Relaxed structures: AlSb/In0.375Al0.625As0.1875Sb0.8125 on In0.3125Ga0.6875Sb(001)

Each layer is strained to the substrate's lattice, and an alloy is one quasirandom cell.

Bulk In0.375Al0.625As0.1875Sb0.8125, strained in its (001) plane (10 Al, 3 As, 6 In and 13 Sb atoms), relaxed in r2SCAN+rVV10:
32
Lattice="8.8247 0 0 0 8.8247 0 0 0 12.3417" pbc="T T T"
Al 0.049 4.439 0.7
Al 4.361 4.429 0.718
In 0.117 8.785 0.809
In 4.289 8.8 0.835
Sb 6.632 4.39 2.186
Sb 6.632 0.017 2.347
Sb 2.191 4.502 2.289
As 2.186 8.749 2.445
Al 2.191 6.704 3.819
In 2.129 2.157 3.906
In 6.622 6.59 3.941
In 6.726 2.226 4.019
Sb 0.129 6.633 5.49
Sb 4.275 6.649 5.474
As 0.055 2.18 5.588
Sb 4.387 2.188 5.572
Al 0.056 4.322 6.883
Al 0.123 0.076 6.985
Al 4.364 4.443 6.963
Al 4.278 8.806 7.069
Sb 6.641 4.485 8.361
Sb 6.632 8.756 8.391
As 2.182 0.015 8.482
Sb 2.188 4.396 8.475
Al 2.203 2.111 9.894
Al 2.19 6.71 9.872
In 6.614 2.211 10.015
Al 6.634 6.617 9.968
Sb 0.033 6.57 11.441
Sb 4.38 6.574 11.44
Sb 0.132 2.246 11.544
Sb 4.274 2.247 11.547

A superlattice of the two layers (37 Al, 5 As, 11 In and 43 Sb atoms), relaxed in r2SCAN:
96
Lattice="8.8247 0 0 0 8.8247 0 0 0 36.8002" pbc="T T T"
Al 0.009 0.103 0.761
Al 0.039 4.317 0.778
Al 4.372 4.432 0.875
Al 4.406 8.817 0.855
Sb 2.183 0.023 2.339
Sb 6.645 0.009 2.315
Sb 6.643 4.412 2.299
Sb 2.179 4.394 2.38
Al 6.62 2.215 3.837
Al 2.179 6.63 3.848
Al 6.648 6.618 3.826
Al 2.204 2.199 3.89
Sb 4.419 6.62 5.331
Sb 4.425 2.208 5.375
Sb 8.812 2.208 5.382
Sb 8.82 6.62 5.386
Al 8.819 0.002 6.894
Al 4.416 4.424 6.877
Al 8.822 4.413 6.898
Al 4.418 8.816 6.873
Sb 2.211 4.415 8.406
Sb 6.614 4.416 8.41
Sb 2.211 8.822 8.396
Sb 6.614 8.82 8.4
Al 2.209 2.201 9.918
Al 6.617 2.199 9.915
Al 2.207 6.622 9.925
Al 6.618 6.624 9.922
Sb 4.416 2.194 11.434
Sb 8.822 2.195 11.435
Sb 4.417 6.626 11.44
Sb 8.821 6.626 11.44
Al 4.427 4.407 12.932
Al 8.811 4.41 12.939
Al 4.414 0 12.97
Al 8.823 8.823 12.975
Sb 2.211 4.412 14.415
Sb 6.615 0.002 14.502
Sb 6.614 4.404 14.475
Sb 2.211 8.819 14.493
Al 2.208 2.238 15.959
Al 6.617 2.21 16.024
Al 2.222 6.579 15.972
Al 6.607 6.608 16.004
Sb 0.031 2.271 17.494
Sb 4.38 2.272 17.503
Sb 0.016 6.537 17.466
Sb 4.4 6.543 17.523
Al 0.005 4.417 19.064
Al 4.405 4.394 19.105
In 0.111 8.801 19.113
In 4.298 0.007 19.164
Sb 6.638 4.383 20.594
Sb 2.186 4.477 20.607
Sb 6.64 0.022 20.681
As 2.18 8.765 20.755
Al 2.189 6.703 22.119
In 2.127 2.155 22.247
In 6.625 6.609 22.295
In 6.733 2.206 22.384
Sb 0.144 6.636 23.817
Sb 4.261 6.652 23.796
As 0.063 2.175 23.939
Sb 4.383 2.182 23.913
Al 0.059 4.325 25.215
Al 0.13 0.07 25.319
Al 4.361 4.446 25.288
Al 4.273 8.8 25.399
Sb 6.639 4.488 26.685
Sb 6.631 8.753 26.714
As 2.184 0.012 26.809
Sb 2.19 4.398 26.804
Al 2.203 2.107 28.213
Al 2.191 6.715 28.194
In 6.612 2.209 28.339
Al 6.633 6.619 28.291
Sb 0.037 6.579 29.756
Sb 4.376 6.582 29.757
Sb 0.137 2.239 29.862
Sb 4.267 2.24 29.866
Al 0.066 4.443 31.338
Al 4.343 4.432 31.357
In 0.116 8.782 31.483
In 4.287 8.798 31.508
Sb 6.631 4.394 32.774
Sb 6.629 0.02 33.021
Sb 2.19 4.513 32.952
As 2.185 8.74 33.128
Al 2.191 6.698 34.514
In 2.128 2.165 34.566
In 6.719 2.277 34.633
In 6.62 6.551 34.558
Sb 0.093 6.613 36.15
Sb 4.31 6.614 36.138
As 0.028 2.221 36.213
Sb 4.403 2.223 36.207
